Relaxed surfaces of Cs5CI4 (P-1)

Miller indices refer to the conventional cell with roughly a = 10.3 Å, b = 10.2 Å, c = 10.2 Å, alpha = 78.4°, beta = 67.6°, gamma = 90.3°. A slab's termination, or an adsorbate's site, needn't be the most stable one. Unless it was free, the lattice is the bulk crystal's, which may come from another functional.

A (101) slab (4 C, 20 Cs and 16 I atoms), relaxed in r2SCAN:
40
Lattice="10.2289 0 0 -2.097 11.1664 0 0 0 31.8075" pbc="T T F"
I 6.275 3.096 8.125
Cs 9.064 5.524 8.535
Cs 3.332 0.738 8.835
I -1.687 9.321 8.993
I 2.112 4.268 9.798
Cs 5.436 6.592 9.931
Cs 9.061 1.614 10.462
I 4.001 10.109 10.774
Cs 0.762 7.703 11.498
C 8.249 4.729 11.573
C 8.092 5.955 11.823
Cs 5.448 2.98 11.888
I 2.168 0.54 12.707
Cs 7.27 8.995 12.86
Cs 0.608 4.037 13.448
I 3.928 6.194 13.503
I 7.977 1.442 14.385
Cs 3.089 9.979 14.529
Cs 7.339 5.273 15.1
I -0.003 7.768 15.201
I 6.092 8.691 16.606
Cs 0.847 0.02 16.707
Cs 2.999 6.48 17.278
I 0.209 3.85 17.422
I 2.161 10.265 18.305
Cs 7.577 1.255 18.36
Cs -1.182 7.464 18.947
I 6.018 4.752 19.1
Cs 2.737 2.312 19.919
C 8.225 10.504 19.985
C -0.063 0.564 20.235
Cs 5.326 8.756 20.309
I 2.088 6.35 21.034
Cs 9.354 3.679 21.346
Cs 0.653 9.867 21.876
I 6.074 1.024 22.009
I 7.776 7.138 22.815
Cs 4.854 4.554 22.972
Cs 7.253 10.935 23.273
I 1.91 2.196 23.683

A (100) slab (4 C, 20 Cs and 16 I atoms), relaxed in r2SCAN:
40
Lattice="10.1605 0 0 2.0572 10.0199 0 0 0 33.9112" pbc="T T F"
I 10.64 8.74 7.938
Cs 7.669 6.299 8.1
Cs 1.394 1.148 8.761
I 4.75 3.898 9.214
Cs 7.475 1.379 10.409
I 9.984 4.396 10.355
Cs 2.861 7.098 10.389
I 6.302 8.973 10.362
C 0.328 0.267 11.702
Cs 2.852 2.317 12.243
Cs 9.564 7.851 12.376
C 12.036 9.929 12.799
Cs 9.339 2.973 13.965
I 2.23 5.688 14.015
Cs 4.745 8.62 13.994
I 6.008 1.052 14.104
I 8.016 6.616 15.703
Cs 11.132 9.273 15.949
I 2.027 1.678 16.161
Cs 5.086 4.121 16.264
Cs 11.054 5.039 17.647
I 3.953 7.482 17.75
Cs 7.065 9.907 17.962
I 8.124 2.544 18.208
I 10.132 8.108 19.807
Cs 1.234 0.54 19.917
I 3.75 3.471 19.897
Cs 6.801 6.187 19.946
C 6.161 9.251 21.112
Cs 6.576 1.309 21.535
Cs 3.128 6.843 21.668
C 5.651 8.893 22.209
I 9.838 0.187 23.549
Cs 3.118 2.062 23.523
Cs 8.664 7.781 23.502
I 6.156 4.764 23.556
I 1.23 5.262 24.697
Cs 4.585 8.012 25.15
Cs 8.471 2.861 25.812
I 5.5 0.42 25.973

A (21-1) slab (8 C, 40 Cs and 32 I atoms), relaxed in r2SCAN:
80
Lattice="15.8009 0 0 2.3991 18.6188 0 0 0 27.3197" pbc="T T F"
I 15.875 5.597 8.413
Cs 3.929 5.632 8.537
I 10.428 12.774 8.51
I 10.75 1.376 8.615
I 13.088 9.086 8.711
I 5.162 9.259 8.7
I 2.274 13.192 8.705
Cs 6.71 1.554 8.804
Cs 9.103 9.073 8.843
Cs 14.24 12.697 8.777
Cs 6.531 13.06 8.814
Cs 10.974 16.551 8.82
Cs 4.636 16.798 8.784
Cs 11.851 5.359 8.865
Cs 1.265 9.265 8.901
Cs 14.527 2.144 9.145
I 2.898 2.044 9.178
I 7.778 5.34 9.194
C 7.986 17.235 9.247
C 7.595 16.039 9.289
C 13.112 3.889 11.467
I 13.157 14.915 11.729
I 2.492 18.293 11.747
Cs 14.426 6.912 11.764
Cs 11.715 11.144 11.793
I 2.673 7.031 11.925
I 7.863 11.074 11.873
Cs 9.004 14.832 11.931
Cs 9.844 3.581 11.987
Cs 6.61 18.251 11.978
Cs 12.044 0.19 12.145
Cs 3.941 10.955 12.074
I 8.03 0.091 12.214
Cs 0.916 3.557 12.174
I 10.606 7.481 12.229
I 15.633 10.861 12.187
I 5.105 14.647 12.164
Cs 17.072 14.594 12.16
Cs 6.459 7.571 12.272
C 13.431 3.297 12.534
C 5.075 9.417 14.786
Cs 12.047 5.142 15.047
I 2.873 1.853 15.133
I 7.9 5.233 15.091
Cs 1.789 9.157 15.146
I 10.476 12.622 15.106
Cs 14.565 1.758 15.246
Cs 6.461 12.523 15.174
Cs 3.833 16.738 15.16
I 15.799 16.685 15.155
Cs 8.661 9.133 15.332
Cs 14.295 13.082 15.342
I 10.642 1.639 15.447
I 15.833 5.683 15.395
Cs 11.9 16.5 15.389
Cs 6.79 1.569 15.526
Cs 4.08 5.802 15.555
I 2.612 13.039 15.573
I 7.748 16.417 15.591
C 5.393 8.825 15.853
C 13.309 15.293 18.031
I 10.728 7.373 18.126
I 15.607 10.67 18.142
C 12.919 14.097 18.073
Cs 3.978 10.57 18.175
Cs 1.44 3.449 18.419
Cs 4.266 0.017 18.542
Cs 9.403 3.64 18.477
Cs 6.654 7.354 18.455
Cs 11.795 11.159 18.516
Cs 16.268 14.534 18.536
Cs 9.931 14.782 18.5
Cs 14.374 18.273 18.506
I 13.344 3.455 18.62
I 5.418 3.627 18.609
I 2.83 18.14 18.615
I 7.756 11.337 18.705
Cs 14.577 7.082 18.783
I 10.477 18.559 18.81
I 2.631 7.117 18.906

A (3-11) slab (8 C, 40 Cs and 32 I atoms), relaxed in r2SCAN:
80
Lattice="15.8009 0 0 -5.2806 18.7385 0 0 0 27.1355" pbc="T T F"
I 7.869 16.738 8.341
Cs 3.996 16.722 8.461
I 2.454 2.234 8.551
I -2.41 8.9 8.572
I 5.327 9.499 8.641
I 2.663 13.141 8.63
I 10.67 13.108 8.567
Cs 6.553 2.068 8.666
Cs 11.066 5.425 8.721
Cs 1.489 9.502 8.657
Cs 4.692 5.688 8.782
Cs 9.188 9.19 8.776
Cs 6.697 13.096 8.814
Cs -1.24 13.273 8.773
Cs -3.967 16.926 8.781
Cs 14.494 1.463 9.1
I 10.38 1.56 9.053
C 7.677 5.024 9.124
I 0.122 16.991 9.083
C 8.094 6.211 9.173
C 10.597 18.385 11.405
Cs 11.93 11.127 11.618
I 2.555 7.323 11.694
I 0.019 11.19 11.74
Cs 9.286 15.343 11.67
I 13.191 3.913 11.79
Cs 6.732 7.515 11.796
I 5.212 15.295 11.842
Cs 9.053 3.938 11.851
Cs -1.919 18.715 11.884
Cs 3.959 11.27 12.013
Cs 12.309 0.009 12.087
Cs 1.213 3.417 12.084
I 5.204 3.392 12.063
Cs -1.357 7.546 12.112
I 10.61 7.553 12.051
I 8.015 11.447 12.106
I -2.696 14.805 12.129
Cs 1.435 14.723 12.197
C 15.62 0.325 12.436
C 2.756 12.851 14.7
Cs -4.14 17.192 14.938
I 10.362 1.729 15.03
Cs 3.932 5.63 15.023
Cs 6.067 13.167 15.048
I -0.009 17.109 15.006
Cs 14.418 1.906 15.122
I 7.766 5.624 15.085
I -2.628 9.784 15.072
Cs 1.362 9.759 15.051
Cs 11.645 5.662 15.339
Cs 9.324 9.238 15.285
I 5.185 9.263 15.345
Cs -0.786 13.199 15.251
I 7.884 16.619 15.294
I 2.556 1.986 15.396
I 0.021 5.853 15.441
Cs 6.446 2.049 15.518
Cs 3.81 16.572 15.466
C 2.499 13.529 15.731
C 10.282 6.965 17.962
C 10.7 8.152 18.011
Cs 3.883 11.714 18.035
I 7.997 11.616 18.082
I -2.827 14.923 18.052
Cs 11.679 0.081 18.322
Cs 9.188 3.986 18.36
Cs 13.685 7.489 18.353
Cs 7.311 7.751 18.414
Cs 1.262 14.989 18.354
Cs -1.465 18.641 18.363
I 15.714 0.035 18.506
Cs 1.087 3.674 18.478
I 13.05 3.677 18.495
Cs 11.824 11.108 18.47
I 7.707 0.068 18.568
I 4.986 4.276 18.564
I 0.121 10.942 18.585
Cs 9.1 15.192 18.674
I 5.227 15.177 18.795
